Relaxed point defects in Mg2SnGeN4 (Pmn21)

Each is one defect in a periodic cell, named by the atoms that it adds and removes. Nearby atoms may have rearranged, and its site needn't be the most stable one. Unless it was free, the lattice is the bulk crystal's, which may come from another functional.

One interstitial Sn atom (Ge8Mg16N32Sn9, charge +3, atomic moments summing to 0.8 μB), loosely relaxed in r2SCAN:
65
Lattice="6.5318 5.8556 -5.3288 6.5318 -5.8556 -5.3288 -6.5318 5.8556 -5.3288" pbc="T T T"
Sn 6.54 5.409 -14.264
N 4.831 6.946 -12.662
N 3.168 3.69 -12.636
N 6.534 3.954 -12.624
Mg 4.678 4.928 -12.434
Mg 1.66 1.014 -10.828
Mg 11.406 1.012 -10.824
Mg 4.892 0.972 -10.714
Mg 8.173 0.971 -10.714
Mg 1.642 6.806 -10.673
Ge 6.533 3.861 -10.638
Sn 3.128 3.734 -10.547
Mg 4.908 6.941 -10.521
N 4.947 4.83 -10.259
N 6.532 2.081 -10.178
N 0.001 7.943 -10.182
N 0.001 2.121 -10.076
N 1.503 4.847 -10.026
N 3.247 1.843 -9.865
N 9.818 1.841 -9.864
N 3.217 7.859 -9.905
Sn 6.532 1.866 -8.116
Mg 4.874 4.875 -8.094
Sn 0.001 7.873 -8.101
Mg 4.888 -0.985 -7.999
Mg 8.176 -0.985 -7.999
Ge 3.274 1.923 -7.999
Ge 9.791 1.922 -7.999
Sn -0.001 2.195 -7.952
Mg -1.642 4.948 -7.967
Mg 1.643 4.948 -7.967
Ge 3.258 7.839 -8.044
N -3.262 3.735 -7.466
N 3.264 3.735 -7.464
N 6.531 3.821 -7.529
N -1.723 6.936 -7.453
N 1.724 6.935 -7.453
N 4.802 6.863 -7.548
N 4.789 0.987 -7.416
N 8.275 0.986 -7.415
N 3.366 -2.166 -7.305
N 1.701 1.089 -7.335
N 6.532 -1.907 -7.22
N 0.001 4.045 -7.191
Mg 1.858 -0.927 -7.095
Ge 6.531 3.72 -5.714
Ge 6.533 -1.916 -5.36
Sn -3.248 3.861 -5.382
Sn 3.251 3.863 -5.381
Mg 4.892 0.95 -5.345
Ge 0.001 3.976 -5.329
Sn 3.408 -2.124 -5.215
Mg 1.624 1.086 -5.189
N -5.099 4.821 -5.04
N 5.102 4.82 -5.032
N 1.587 -1.026 -4.929
N 5.031 -1.008 -4.697
N 0 2.204 -4.74
N -1.554 4.873 -4.75
N 1.555 4.872 -4.749
N 3.316 2.003 -4.578
Mg 1.658 -0.981 -2.764
Ge 3.276 1.984 -2.717
Sn 0 2.072 -2.686
N 1.731 1.008 -2.223

N in place of one Mg atom (Ge8Mg15N33Sn8, charge +3), loosely relaxed in r2SCAN:
64
Lattice="6.5318 5.8556 -5.3288 6.5318 -5.8556 -5.3288 -6.5318 5.8556 -5.3288" pbc="T T T"
Mg 4.957 4.89 -13.37
N 3.286 3.812 -12.765
N 4.852 6.873 -12.805
N 6.538 3.901 -12.541
N 1.653 1.712 -10.823
Mg 4.843 0.91 -10.675
Mg 11.487 0.871 -10.681
Mg 8.16 0.968 -10.654
Ge 6.543 3.869 -10.679
Sn 3.286 4.02 -10.729
Mg 4.929 6.831 -10.667
Mg 1.624 6.883 -10.678
N 0.424 2.048 -10.267
N 2.849 1.907 -10.15
N 6.451 2.085 -10.087
N 5.017 4.822 -10.053
N 1.55 4.877 -10.072
N -0.056 7.913 -10.094
N 9.88 1.901 -9.916
N 3.291 7.748 -9.898
Mg 8.184 -0.927 -8.08
Mg 1.637 -1.02 -8.047
Mg 4.841 -0.971 -8.05
Ge 3.171 1.912 -7.95
Ge 9.817 1.947 -8.046
Sn 0.062 1.98 -7.986
Sn 6.517 2.006 -8.021
Mg -1.63 4.851 -7.972
Mg 1.63 4.897 -7.965
Mg 4.884 4.86 -7.967
Ge 3.247 7.785 -8.032
Ge -3.127 7.901 -7.952
Sn 0.03 7.867 -8.02
N 4.728 1.014 -7.505
N 3.234 3.688 -7.456
N 3.274 -2.144 -7.424
N 1.716 0.951 -7.372
N 8.274 1.026 -7.443
N -3.237 3.71 -7.415
N -1.718 6.859 -7.4
N 1.734 6.868 -7.404
N 4.792 6.86 -7.395
N 6.537 -1.852 -7.281
N 0.016 3.872 -7.257
N 6.494 3.882 -7.225
Sn 3.256 -2.064 -5.36
Ge 6.576 -1.78 -5.448
Ge -0.003 3.889 -5.369
Ge 6.54 3.859 -5.351
Mg 1.602 0.902 -5.283
Mg 4.857 0.934 -5.315
Sn -3.297 3.809 -5.335
Sn 3.246 3.791 -5.339
N -5.016 4.744 -4.752
N -1.541 4.797 -4.784
N 1.533 4.813 -4.808
N 4.977 4.766 -4.776
N 1.536 -1.066 -4.669
N 5.021 -1.094 -4.74
N 0.027 2.096 -4.705
N 3.199 1.88 -4.456
Sn -0.127 2.103 -2.656
Mg 1.632 -1.118 -2.582
N 1.697 1.395 -1.487

N in place of one Mg atom (Ge8Mg15N33Sn8, charge -1), loosely relaxed in r2SCAN:
64
Lattice="6.5318 5.8556 -5.3288 6.5318 -5.8556 -5.3288 -6.5318 5.8556 -5.3288" pbc="T T T"
Mg 4.901 4.867 -13.34
N 3.255 3.734 -12.769
N 4.794 6.851 -12.738
N 6.516 3.888 -12.571
Mg 4.695 0.972 -10.655
Sn 3.266 3.879 -10.692
Ge 6.528 3.867 -10.707
Ge 0.05 3.973 -10.679
Mg 1.642 6.868 -10.686
Ge 0.024 9.713 -10.667
Mg 8.155 0.978 -10.648
Mg 11.631 0.957 -10.629
Mg 4.926 6.822 -10.649
N 1.575 1.643 -10.518
N 6.422 2.071 -10.111
N 5.047 4.844 -10.074
N 1.563 4.91 -10.105
N -0.028 7.899 -10.102
N 0.338 2.163 -9.986
N 9.897 1.885 -9.915
N 2.839 1.962 -9.892
N 3.299 7.741 -9.884
Mg 1.634 -0.979 -7.981
Mg 4.88 -0.987 -8.018
Mg 8.172 -0.969 -8.002
Ge 9.815 1.935 -8.037
Sn 6.499 2.012 -8.037
Mg -1.663 4.888 -7.983
Mg 1.638 4.904 -8.017
Mg 4.912 4.887 -7.988
Sn -0.011 7.849 -8.026
Ge 3.286 7.787 -8.017
Ge 3.151 1.93 -7.95
Sn 0.039 1.997 -7.872
N 4.748 1.016 -7.501
N 8.254 1.028 -7.457
N 3.255 3.747 -7.452
N 3.283 -2.14 -7.427
N -3.253 3.702 -7.413
N -1.77 6.884 -7.412
N 1.739 6.88 -7.402
N 4.837 6.884 -7.38
N 6.533 -1.924 -7.221
N 1.716 0.973 -7.234
N 6.515 3.883 -7.222
N 0.001 3.953 -7.236
Sn 3.286 -2.065 -5.365
Mg 4.896 0.951 -5.388
Sn 3.285 3.892 -5.374
Ge -0.021 3.95 -5.361
Sn -3.289 3.808 -5.325
Mg 1.644 0.94 -5.048
N 1.546 -1.156 -4.752
N -0.045 2.18 -4.779
N 5.036 4.836 -4.757
N -1.572 4.857 -4.766
N 1.531 4.851 -4.753
N 4.993 -1.04 -4.749
N -5 4.618 -4.651
N 3.363 2.013 -4.648
Ge 3.264 1.96 -2.773
N 1.728 0.95 -2.695
Sn 0.028 2.029 -2.681
Mg 1.635 -1.032 -2.642

N in place of one Mg atom (Ge8Mg15N33Sn8, charge -3), loosely relaxed in r2SCAN:
64
Lattice="6.5318 5.8556 -5.3288 6.5318 -5.8556 -5.3288 -6.5318 5.8556 -5.3288" pbc="T T T"
N 7.457 4.859 -14.91
Mg 4.949 4.885 -13.412
Ge 3.375 7.786 -13.384
N 3.299 3.729 -12.755
N 4.883 6.862 -12.771
N 6.512 3.874 -12.515
Mg 8.217 0.942 -10.705
Mg 4.884 0.955 -10.687
Sn 3.254 3.8 -10.675
Ge 6.522 3.87 -10.662
Mg 1.72 6.905 -10.691
Mg 4.946 6.872 -10.683
Mg 11.646 0.897 -10.614
N -0.116 2.41 -10.152
N 6.575 2.071 -10.116
N 5.014 4.847 -10.085
N 1.592 4.946 -10.126
N 0.019 7.918 -10.104
N 9.867 1.847 -9.936
N 3.346 1.956 -9.883
N 3.322 7.888 -9.924
N 0.264 0.112 -9.455
Sn 0.172 1.914 -8.181
Mg 4.905 -0.955 -8.064
Ge 3.328 1.954 -8.055
Sn 6.603 1.982 -8.055
Ge 3.329 7.833 -8.06
Mg 8.233 -0.959 -8.038
Mg -1.565 4.853 -8.012
Mg 1.653 4.886 -8.049
Mg 4.911 4.911 -8.006
Sn 0.033 7.869 -8.019
Mg 1.67 -0.916 -7.682
N -3.189 3.714 -7.542
N 3.284 3.76 -7.502
N 1.782 6.885 -7.461
N 3.319 -2.118 -7.382
N 4.879 1.031 -7.44
N 8.341 1.026 -7.445
N -1.688 6.865 -7.438
N 4.844 6.892 -7.411
N 6.565 -1.826 -7.284
N 0.067 3.854 -7.272
N 6.551 3.894 -7.267
N 1.892 1.09 -7.23
Ge 6.548 -1.77 -5.403
Mg 4.893 1 -5.378
Sn 3.132 3.757 -5.448
Ge 6.345 3.802 -5.411
Ge -0.006 3.871 -5.399
Sn -3.348 4.038 -5.388
Sn 3.36 -2.082 -5.298
Mg 1.644 0.956 -5.155
N 4.796 4.697 -4.864
N 1.565 -1.097 -4.792
N 4.98 -0.902 -4.772
N -1.468 4.849 -4.802
N 1.515 4.829 -4.785
N 0.014 2.134 -4.697
N 3.313 1.934 -4.577
Mg 1.692 -0.999 -2.667
Ge 3.292 1.938 -2.705
Sn 0.063 2.06 -2.583
N 1.763 0.977 -2.322

N in place of one Mg atom (Ge8Mg15N33Sn8, charge +2, atomic moments summing to 0.7 μB), loosely relaxed in r2SCAN:
64
Lattice="6.5318 5.8556 -5.3288 6.5318 -5.8556 -5.3288 -6.5318 5.8556 -5.3288" pbc="T T T"
Mg 4.944 4.89 -13.361
N 3.284 3.817 -12.768
N 4.844 6.881 -12.799
N 6.54 3.908 -12.533
N 1.653 1.606 -10.804
Mg 4.827 0.919 -10.673
Mg 11.51 0.882 -10.684
Mg 8.163 0.97 -10.656
Ge 6.541 3.884 -10.666
Sn 3.273 3.981 -10.722
Mg 4.928 6.829 -10.661
Mg 1.623 6.877 -10.676
N 0.394 2.051 -10.288
N 2.883 1.915 -10.153
N 6.454 2.091 -10.089
N 5.009 4.826 -10.059
N 1.55 4.887 -10.075
N -0.06 7.914 -10.095
N 9.884 1.904 -9.915
N 3.289 7.753 -9.896
Mg 8.186 -0.924 -8.073
Mg 1.638 -1.018 -8.034
Mg 4.855 -0.974 -8.044
Ge 3.167 1.903 -8.008
Sn 0.057 1.973 -8.029
Sn 6.517 2.025 -8.02
Ge 9.814 1.962 -8.043
Mg -1.629 4.86 -7.975
Mg 1.631 4.897 -7.975
Mg 4.882 4.867 -7.974
Ge 3.258 7.794 -8.027
Sn 0.017 7.872 -8.016
Ge -3.185 7.889 -7.931
N 4.731 1.02 -7.509
N 3.235 3.68 -7.467
N 3.274 -2.135 -7.411
N 1.712 0.957 -7.384
N 8.271 1.037 -7.446
N -3.25 3.729 -7.415
N -1.727 6.87 -7.403
N 1.735 6.875 -7.408
N 4.804 6.87 -7.403
N 6.542 -1.852 -7.281
N 0.014 3.864 -7.264
N 6.5 3.899 -7.222
Ge 6.591 -1.827 -5.438
Ge -0.002 3.88 -5.373
Sn 3.254 -2.05 -5.341
Mg 1.601 0.912 -5.298
Mg 4.854 0.93 -5.318
Sn -3.297 3.811 -5.333
Sn 3.249 3.778 -5.347
Ge 6.538 3.86 -5.348
N -1.538 4.799 -4.787
N 1.536 4.811 -4.813
N 4.975 4.768 -4.776
N 5.03 -1.096 -4.743
N 0.025 2.096 -4.702
N -5.016 4.727 -4.73
N 1.534 -1.049 -4.646
N 3.199 1.876 -4.457
Sn -0.072 2.09 -2.638
Mg 1.634 -0.996 -2.506
N 1.712 1.274 -1.556

N in place of one Mg atom (Ge8Mg15N33Sn8, charge +4, atomic moments summing to 0.7 μB), loosely relaxed in r2SCAN:
64
Lattice="6.5318 5.8556 -5.3288 6.5318 -5.8556 -5.3288 -6.5318 5.8556 -5.3288" pbc="T T T"
Mg 4.939 4.897 -13.365
N 3.276 3.802 -12.761
N 4.843 6.883 -12.801
N 6.521 3.904 -12.548
N 1.652 1.696 -10.81
Mg 4.85 0.925 -10.674
Mg 11.471 0.891 -10.689
Mg 8.162 0.975 -10.657
Ge 6.534 3.876 -10.686
Sn 3.284 4.013 -10.728
Mg 4.936 6.82 -10.666
Mg 1.627 6.869 -10.679
N 0.422 2.028 -10.257
N 2.85 1.892 -10.139
N 6.458 2.097 -10.093
N 5.012 4.822 -10.054
N 1.55 4.868 -10.07
N -0.04 7.926 -10.079
N 9.874 1.912 -9.917
N 3.287 7.75 -9.896
Mg 8.183 -0.924 -8.071
Ge 9.812 1.945 -8.053
Mg 4.852 -0.963 -8.04
Ge 3.176 1.924 -7.954
Sn 0.05 1.995 -7.978
Sn 6.522 2.008 -8.032
Mg -1.62 4.864 -7.986
Mg 1.63 4.9 -7.966
Mg 4.875 4.871 -7.976
Ge 3.25 7.79 -8.022
Ge -3.124 7.899 -7.957
Sn 0.023 7.861 -7.994
Mg 1.639 -1.006 -7.936
N 4.735 1.028 -7.504
N 3.236 3.696 -7.453
N 3.279 -2.137 -7.432
N 1.713 0.969 -7.382
N 8.27 1.036 -7.438
N -3.243 3.725 -7.433
N -1.719 6.859 -7.398
N 1.736 6.873 -7.409
N 4.791 6.864 -7.402
N 6.542 -1.861 -7.277
N 0.013 3.884 -7.249
N 6.509 3.905 -7.239
Sn 3.269 -2.059 -5.366
Ge 6.575 -1.78 -5.448
Sn -3.189 3.76 -5.38
Ge 6.438 3.82 -5.393
Ge 0.011 3.898 -5.364
Mg 1.605 0.922 -5.291
Mg 4.856 0.937 -5.322
Sn 3.227 3.796 -5.342
N -1.529 4.815 -4.775
N 1.533 4.828 -4.798
N 4.964 4.784 -4.777
N 1.538 -1.056 -4.713
N 5.025 -1.083 -4.746
N 0.024 2.105 -4.707
N -5.019 4.551 -4.667
N 3.207 1.887 -4.461
Mg 1.637 -1.115 -2.656
Sn -0.123 2.101 -2.656
N 1.697 1.351 -1.47

N in place of one Mg atom (Ge8Mg15N33Sn8, charge -2, atomic moments summing to 0.7 μB), loosely relaxed in r2SCAN:
64
Lattice="6.5318 5.8556 -5.3288 6.5318 -5.8556 -5.3288 -6.5318 5.8556 -5.3288" pbc="T T T"
Mg 4.947 4.89 -13.377
Ge 3.349 7.795 -13.375
N 4.887 6.878 -12.789
N 3.294 3.739 -12.748
N 6.539 3.897 -12.556
Mg 4.873 0.977 -10.683
Mg 8.2 0.96 -10.696
Sn 3.235 3.789 -10.669
Ge 6.517 3.886 -10.692
Mg 1.682 6.863 -10.69
Mg 4.942 6.86 -10.691
Mg 11.605 0.925 -10.618
N 6.562 2.088 -10.13
N -0.107 2.329 -10.112
N 4.999 4.847 -10.11
N 1.558 4.908 -10.104
N -0.003 7.898 -10.113
N 9.845 1.889 -9.923
N 3.342 1.96 -9.852
N 3.296 7.855 -9.927
N 1.235 10.55 -9.945
N 0.763 -0.005 -9.516
Sn 0.158 1.956 -8.139
Sn 6.575 1.979 -8.069
Ge 3.307 7.831 -8.051
Mg 8.212 -0.964 -8.012
Mg 4.909 -0.949 -8.024
Ge 3.307 1.971 -8.026
Mg -1.605 4.87 -8.006
Mg 1.642 4.893 -8.025
Mg 4.9 4.913 -8.029
Sn 0.022 7.874 -8.026
Mg 1.649 -0.867 -7.783
N -3.239 3.728 -7.453
N 3.282 3.779 -7.463
N 1.767 6.892 -7.454
N 3.287 -2.099 -7.425
N 4.855 1.032 -7.426
N 8.324 1.029 -7.444
N -1.7 6.876 -7.434
N 4.823 6.896 -7.41
N 0.031 3.886 -7.256
N 6.528 3.883 -7.281
N 6.551 -1.857 -7.246
N 1.843 1.125 -7.202
Ge 6.522 -1.833 -5.367
Mg 4.876 0.978 -5.363
Sn 3.176 3.815 -5.406
Ge 6.339 3.772 -5.436
Sn -3.273 3.944 -5.353
Ge -0.004 3.887 -5.387
Sn 3.312 -2.057 -5.338
Mg 1.636 0.984 -5.139
N 1.546 -1.08 -4.784
N 4.954 -0.939 -4.762
N 1.512 4.846 -4.766
N 4.887 4.76 -4.816
N -1.491 4.865 -4.771
N -0.013 2.15 -4.696
N 3.319 1.972 -4.575
Mg 1.656 -0.989 -2.675
Ge 3.284 1.951 -2.704
Sn 0.049 2.052 -2.591
N 1.756 0.982 -2.334

N in place of one Mg atom (Ge8Mg15N33Sn8, charge -4, atomic moments summing to 0.7 μB), loosely relaxed in r2SCAN:
64
Lattice="6.5318 5.8556 -5.3288 6.5318 -5.8556 -5.3288 -6.5318 5.8556 -5.3288" pbc="T T T"
Mg 4.883 4.933 -13.319
N 3.239 3.81 -12.859
N 4.816 6.935 -12.783
N 6.521 4.003 -12.542
Mg 4.98 0.943 -10.794
Mg 8.141 1.018 -10.707
Mg 11.496 0.993 -10.654
Sn 3.171 3.702 -10.686
Ge 6.481 3.953 -10.692
Mg 1.631 6.935 -10.671
Mg 4.928 6.883 -10.691
N -0.22 7.767 -10.244
N 6.503 2.147 -10.095
N -0.066 2.244 -10.108
N 4.989 4.904 -10.107
N 1.465 4.959 -10.126
N 9.784 1.928 -9.899
N 3.349 7.85 -9.943
N 2.567 0.231 -9.836
N 3.332 1.311 -9.728
N 1.311 9.759 -9.692
Sn 0.097 8.046 -8.201
Mg 4.88 -0.926 -8.073
Mg 1.651 -0.814 -8.112
Sn 0.038 2.066 -8.089
Mg 4.875 4.936 -8.051
Mg 1.632 4.951 -8.064
Ge 3.295 7.863 -8.092
Mg 8.153 -0.911 -8.009
Sn 6.499 2.022 -8.015
Ge 9.803 2.017 -8.013
Mg -1.649 4.94 -7.985
Ge 3.224 1.939 -7.928
N 3.26 3.778 -7.451
N -1.674 6.974 -7.506
N 1.744 6.953 -7.468
N 3.283 -2.072 -7.44
N 4.789 1.024 -7.383
N 8.267 1.078 -7.433
N -3.282 3.798 -7.391
N 4.804 6.916 -7.405
N 1.685 1.102 -7.252
N 6.495 3.94 -7.264
N 0.021 3.96 -7.266
N 6.507 -1.861 -7.241
Sn 3.227 -2.038 -5.377
Ge 6.492 -1.856 -5.35
Ge 6.401 3.746 -5.397
Ge 0.022 3.907 -5.386
Sn 3.238 3.89 -5.358
Mg 4.741 0.878 -5.35
Sn -3.37 4.068 -5.269
Mg 1.577 0.976 -5.188
N 4.979 4.839 -4.773
N -1.425 4.852 -4.798
N 1.526 4.896 -4.785
N 1.517 -1.053 -4.733
N 4.898 -1.026 -4.73
N -0.005 2.165 -4.723
N 3.235 1.996 -4.627
Mg 1.626 -0.94 -2.651
Ge 3.277 2.004 -2.742
Sn 0.036 2.058 -2.619
N 1.759 1.03 -2.321

N in place of one Ge atom (Ge7Mg16N33Sn8, charge -1), loosely relaxed in r2SCAN:
64
Lattice="6.5318 5.8556 -5.3288 6.5318 -5.8556 -5.3288 -6.5318 5.8556 -5.3288" pbc="T T T"
Mg 4.861 4.843 -13.366
N 4.756 6.815 -12.787
N 3.256 3.72 -12.707
N 6.531 3.934 -12.567
Mg 1.636 0.953 -10.691
Mg 4.89 0.972 -10.65
Mg 8.173 0.972 -10.65
Mg 11.427 0.953 -10.691
Ge 6.531 3.912 -10.692
Mg 4.844 6.805 -10.728
Sn 3.246 3.857 -10.637
Mg 1.615 6.807 -10.618
N -0.001 2.098 -10.099
N 6.532 2.134 -10.087
N 5.005 4.855 -10.084
N 0 7.965 -10.079
N 1.502 4.818 -9.968
N 3.247 1.964 -9.908
N 9.816 1.964 -9.909
N 3.266 7.781 -9.898
Mg 4.869 -0.95 -8.055
Mg 8.194 -0.95 -8.054
Mg 1.67 -1.013 -8.037
Sn 0 1.866 -8.039
Ge 3.288 1.936 -8.043
Ge 9.775 1.935 -8.043
Sn 6.532 2.003 -8.01
Mg 4.898 4.886 -7.996
Ge 3.268 7.81 -8.028
Sn 0 7.886 -8.008
Mg -1.613 4.848 -7.813
Mg 1.612 4.848 -7.814
N 1.775 0.96 -7.458
N 4.849 6.911 -7.483
N 3.276 -2.135 -7.379
N 4.806 1.026 -7.379
N 8.257 1.027 -7.378
N -3.273 3.711 -7.429
N 3.272 3.711 -7.429
N -1.727 6.882 -7.419
N 1.728 6.882 -7.419
N 6.531 3.906 -7.257
N 6.531 -1.872 -7.214
N -0.001 3.659 -6.926
N 0 3.487 -5.572
Mg 1.687 0.95 -5.399
Ge 6.531 3.892 -5.381
Sn 3.285 -1.998 -5.308
Ge 6.531 -1.954 -5.331
Mg 4.916 0.952 -5.29
Sn -3.279 3.857 -5.333
Sn 3.278 3.857 -5.333
N -0.001 2.222 -5.084
N 1.526 -1.001 -4.755
N -5.046 4.824 -4.782
N 5.045 4.824 -4.782
N -1.787 4.962 -4.71
N 1.787 4.963 -4.708
N 5.028 -1.037 -4.639
N 3.265 1.925 -4.569
Sn 0 2.143 -2.783
Mg 1.633 -0.969 -2.667
Ge 3.264 1.954 -2.699
N 1.683 1.055 -2.154

N in place of one Ge atom (Ge7Mg16N33Sn8, charge -3), loosely relaxed in r2SCAN:
64
Lattice="6.5318 5.8556 -5.3288 6.5318 -5.8556 -5.3288 -6.5318 5.8556 -5.3288" pbc="T T T"
Mg 4.896 4.847 -13.374
N 3.245 3.727 -12.794
N 4.788 6.791 -12.781
N 6.556 3.916 -12.588
Mg 4.926 0.908 -10.687
Mg 11.474 0.907 -10.652
Mg 8.188 1.041 -10.715
Sn 3.261 3.84 -10.713
Ge 6.543 3.912 -10.709
Mg 1.601 6.791 -10.667
Mg 4.924 6.82 -10.693
Mg 1.711 0.874 -10.611
N 0.041 2.019 -10.124
N 6.545 2.125 -10.117
N 1.505 4.806 -10.102
N 4.993 4.814 -10.119
N -0.032 7.911 -10.107
N 9.827 1.882 -9.891
N 3.306 1.989 -9.942
N 3.238 7.727 -9.904
N 4.218 -0.679 -9.824
Mg 1.712 -0.998 -8.079
Ge 3.285 1.875 -8.084
Mg 4.844 -1.001 -8.013
Mg 8.126 -0.998 -7.993
Ge 9.823 1.883 -8.021
Sn 6.524 1.986 -8.044
Mg 1.696 4.88 -8.029
Mg 4.895 4.873 -8.038
Ge 3.31 7.789 -8.028
Sn 0.014 7.866 -8.031
Sn 0.006 2.16 -7.926
Mg -1.549 4.832 -7.826
N 1.769 0.962 -7.475
N 3.277 3.683 -7.492
N -1.725 6.89 -7.458
N 1.763 6.891 -7.458
N 4.827 1.016 -7.373
N 8.25 0.998 -7.419
N -3.249 3.679 -7.437
N 4.803 6.837 -7.406
N 3.265 -2.178 -7.338
N 6.511 3.881 -7.282
N 6.503 -1.98 -7.25
N 0.22 4.794 -6.628
Ge 6.532 -2.065 -5.374
Mg 1.61 0.912 -5.377
Sn 3.187 3.763 -5.429
Ge 6.432 3.839 -5.402
N 0.329 4.981 -5.371
Sn 3.302 -2.065 -5.286
Mg 4.897 0.896 -5.298
Sn -3.353 3.794 -5.342
N 0.018 1.906 -4.783
N -5.165 4.733 -4.794
N 4.905 4.746 -4.802
N 1.563 -1.077 -4.736
N 5.045 -1.089 -4.67
N 1.588 4.915 -4.738
N 3.255 1.885 -4.593
Sn 0.018 1.976 -2.804
Ge 3.252 1.921 -2.713
Mg 1.651 -0.988 -2.649
N 1.765 0.992 -2.057

N in place of one Ge atom (Ge7Mg16N33Sn8, charge -2, atomic moments summing to 0.7 μB), loosely relaxed in r2SCAN:
64
Lattice="6.5318 5.8556 -5.3288 6.5318 -5.8556 -5.3288 -6.5318 5.8556 -5.3288" pbc="T T T"
Mg 4.881 4.882 -13.354
N 3.221 3.753 -12.82
N 4.782 6.849 -12.727
N 6.523 3.928 -12.566
Mg 4.926 0.896 -10.673
Mg 8.124 0.973 -10.704
Ge -0.002 3.841 -10.653
Sn 3.249 3.815 -10.732
Ge 6.525 3.9 -10.685
Mg 1.61 6.816 -10.698
Mg 1.604 0.962 -10.587
Mg 11.484 0.966 -10.599
Mg 4.864 6.778 -10.639
N 6.522 2.116 -10.097
N 1.532 4.833 -10.126
N 4.966 4.784 -10.093
N -0.015 7.946 -10.095
N 3.277 1.943 -9.939
N 9.786 1.866 -9.89
N 0.009 2.142 -9.86
N 3.224 7.755 -9.884
Mg 8.069 -1.017 -8.093
Ge 3.295 1.913 -8.073
Mg 1.778 4.959 -8.095
Mg 1.656 -0.979 -8.02
Mg 4.848 -0.994 -7.969
Ge 9.801 1.912 -8.02
Sn 6.521 2.007 -8.032
Mg 4.921 4.897 -8.005
Ge 3.296 7.815 -8.011
Sn 0.011 7.876 -8.017
Mg -1.614 4.898 -7.899
Sn 0.04 2.128 -7.64
N 8.243 0.973 -7.463
N 3.3 3.71 -7.488
N 1.796 0.991 -7.403
N 4.818 1.029 -7.377
N -3.246 3.697 -7.417
N -1.732 6.907 -7.431
N 1.757 6.905 -7.436
N 4.817 6.882 -7.387
N 3.239 -2.141 -7.348
N 6.5 -1.994 -7.212
N 6.531 3.897 -7.245
N 0.193 4.292 -7.021
N 0.354 4.898 -5.806
Sn 3.223 3.746 -5.424
Ge 6.479 3.879 -5.369
Sn 3.278 -2.078 -5.291
Mg 1.666 0.866 -5.311
Mg 4.913 0.922 -5.305
Sn -3.28 3.833 -5.306
N 0.016 1.836 -4.859
N 1.46 4.775 -4.941
N -5.1 4.8 -4.762
N 4.927 4.785 -4.783
N 1.55 -1.101 -4.707
N 5.008 -1.06 -4.69
N 3.279 1.881 -4.569
N -1.891 4.976 -4.584
Sn -0.004 2.015 -2.866
Ge 3.244 1.937 -2.697
Mg 1.651 -0.972 -2.619
N 1.722 1.033 -2.051

N in place of one Sn atom (Ge8Mg16N33Sn7, charge +1), loosely relaxed in r2SCAN:
64
Lattice="6.5318 5.8556 -5.3288 6.5318 -5.8556 -5.3288 -6.5318 5.8556 -5.3288" pbc="T T T"
Mg 4.867 4.876 -13.319
N 3.249 3.666 -12.804
N 4.571 6.734 -12.75
N 6.506 3.913 -12.564
Mg 4.875 6.809 -10.774
Mg 4.931 0.948 -10.719
Sn 3.311 3.875 -10.746
Ge 6.52 3.913 -10.696
Mg 1.644 6.853 -10.702
Mg 1.675 0.945 -10.599
Mg 8.146 0.971 -10.641
Ge 0.031 4.008 -10.587
Mg 11.453 0.977 -10.347
N 6.509 2.128 -10.098
N 1.592 4.872 -10.072
N -0.008 7.966 -10.108
N 5.008 4.843 -10.048
N 3.301 1.968 -9.946
N 9.764 1.974 -9.896
N 3.281 7.772 -9.847
N 0.256 2.25 -9.507
N 0.572 2.389 -8.186
Ge 3.293 2.072 -8.105
Mg 4.912 -0.999 -8.026
Mg 8.168 -0.99 -8
Mg 1.541 -0.914 -8.021
Ge 9.754 1.892 -8.002
Sn 6.458 2.035 -8.028
Mg -1.633 4.745 -8.002
Mg 1.737 4.948 -8.015
Mg 4.915 4.962 -7.955
Ge 3.265 7.828 -7.978
Sn -0.013 7.881 -8.032
N 1.412 1.441 -7.615
N 3.232 -2.056 -7.456
N 8.126 1.004 -7.463
N 0.151 3.489 -7.493
N -1.718 6.798 -7.473
N 4.674 1 -7.439
N -3.295 3.707 -7.415
N 3.297 3.784 -7.408
N 1.713 6.894 -7.398
N 6.525 3.929 -7.246
N 4.795 6.932 -7.236
N 6.537 -1.989 -7.127
Sn 3.248 -2.015 -5.376
Mg 1.546 1.021 -5.401
Sn -3.269 3.788 -5.355
Ge 0.057 3.752 -5.371
Ge 6.55 3.895 -5.376
Mg 4.883 0.961 -5.325
Sn 3.314 3.813 -5.328
N -1.454 4.768 -4.893
N 1.53 -0.966 -4.829
N 1.526 4.774 -4.832
N 4.988 -1.027 -4.736
N -0.044 2.049 -4.701
N -4.984 4.826 -4.748
N 5.029 4.803 -4.742
N 3.215 1.895 -4.598
Mg 1.64 -0.98 -2.694
Ge 3.251 1.879 -2.71
Sn -0.018 1.981 -2.631
N 1.712 0.993 -2.032
